Relaxed structures: Fm-3m Au(111) on R-3m NaLuS2(0001)

7 cells of Au(111) on 4 of NaLuS2(0001), with [12-3] along [1-210]; the film is strained by +0.5% and +0.5% in the plane and −0.7% along its normal. The learned potential PET-MAD placed the film on the substrate, for up to three pairs of terminations. DFT then relaxed up to 6 Å on each side of the interface, with the rest of the substrate held and the rest of the film rigid, and the same atoms of each slab alone.

The interface (Au35Lu12Na12S24), relaxed in r2SCAN+rVV10:
83
Lattice="-7.7297 0 0 3.8648 -6.6941 0 0 0 44.8" pbc="T T F"
Na -1.958 -3.361 6.899
Na -3.891 -0.014 6.899
S -3.872 -4.465 8.31
S 0.003 -4.46 8.269
S -5.805 -1.118 8.31
S -1.93 -1.113 8.269
Lu -1.957 -5.589 9.796
Lu 1.946 -5.572 9.767
Lu -3.889 -2.242 9.796
Lu 0.013 -2.224 9.767
S 0.012 -6.685 11.264
S 1.918 -3.354 11.27
S -1.921 -3.338 11.264
S -0.014 -0.007 11.27
Na -3.865 -4.463 13.045
Na 0 -4.463 13.045
Na -5.797 -1.116 13.045
Na -1.932 -1.116 13.045
S -1.932 -5.578 14.837
S 1.932 -5.578 14.837
S -3.865 -2.231 14.837
S 0 -2.231 14.837
Lu -1.932 -3.347 16.315
Lu 1.932 -3.347 16.315
Lu -3.865 0 16.315
Lu 0 0 16.315
S -3.865 -4.463 17.793
S 0 -4.463 17.793
S -5.797 -1.116 17.793
S -1.932 -1.116 17.793
Na -1.932 -5.578 19.584
Na 1.932 -5.578 19.584
Na -3.865 -2.231 19.584
Na 0 -2.231 19.584
S -3.856 -6.689 21.375
S -1.937 -3.351 21.385
S -5.788 -3.343 21.378
S -3.872 -0.004 21.387
Lu -3.879 -4.474 22.878
Lu 0.019 -4.452 22.864
Lu -5.819 -1.126 22.882
Lu -1.913 -1.105 22.859
S -1.934 -5.583 24.33
S 1.945 -5.572 24.324
S -3.873 -2.234 24.32
S 0.001 -2.228 24.326
Na -1.948 -3.338 25.806
Na -3.827 -0.003 25.799
Au 1.62 -5.186 28.286
Au -5.536 -2.282 28.296
Au -0.042 -0.395 28.291
Au -1.175 -6.097 28.386
Au -3.374 -4.22 28.364
Au -0.536 -3.256 28.384
Au -2.783 -1.366 28.352
Au -2.826 -5.82 30.724
Au -0.032 -4.87 30.726
Au -5.034 -3.901 30.701
Au -2.248 -2.957 30.727
Au 0.518 -1.976 30.712
Au -4.46 -1.045 30.714
Au -1.698 -0.079 30.703
Au 0.501 -6.482 33.052
Au -4.468 -5.525 33.052
Au -1.707 -4.569 33.052
Au 1.053 -3.613 33.052
Au -3.916 -2.656 33.052
Au -1.155 -1.7 33.052
Au -6.124 -0.744 33.052
Au -1.155 -6.165 35.405
Au 1.606 -5.209 35.405
Au -3.363 -4.252 35.405
Au -0.603 -3.296 35.405
Au -5.572 -2.34 35.405
Au -2.811 -1.383 35.405
Au -0.05 -0.427 35.405
Au -2.809 -5.842 37.813
Au -0.049 -4.886 37.813
Au -5.018 -3.929 37.813
Au -2.257 -2.973 37.813
Au 0.503 -2.017 37.813
Au -4.466 -1.06 37.813
Au -1.705 -0.104 37.813

The strained slab of Fm-3m Au(111) alone (Au35), relaxed in r2SCAN+rVV10:
35
Lattice="-7.7297 0 0 3.8648 -6.6941 0 0 0 23.04" pbc="T T F"
Au -1.124 -6.104 6.821
Au 1.636 -5.148 6.822
Au -3.332 -4.191 6.821
Au -0.572 -3.234 6.821
Au -5.541 -2.279 6.822
Au -2.78 -1.323 6.821
Au -0.019 -0.366 6.821
Au -2.788 -5.793 9.191
Au -0.028 -4.836 9.191
Au -4.997 -3.88 9.191
Au -2.236 -2.924 9.191
Au 0.524 -1.967 9.191
Au -4.445 -1.011 9.191
Au -1.684 -0.055 9.191
Au 0.517 -6.449 11.525
Au -4.452 -5.493 11.525
Au -1.691 -4.537 11.525
Au 1.069 -3.58 11.525
Au -3.9 -2.624 11.525
Au -1.139 -1.668 11.525
Au -6.108 -0.712 11.525
Au -1.139 -6.133 13.879
Au 1.622 -5.176 13.879
Au -3.347 -4.22 13.879
Au -0.587 -3.264 13.879
Au -5.556 -2.307 13.879
Au -2.795 -1.351 13.879
Au -0.034 -0.395 13.879
Au -2.793 -5.81 16.287
Au -0.033 -4.853 16.287
Au -5.002 -3.897 16.287
Au -2.241 -2.941 16.287
Au 0.519 -1.984 16.287
Au -4.45 -1.028 16.287
Au -1.689 -0.072 16.287
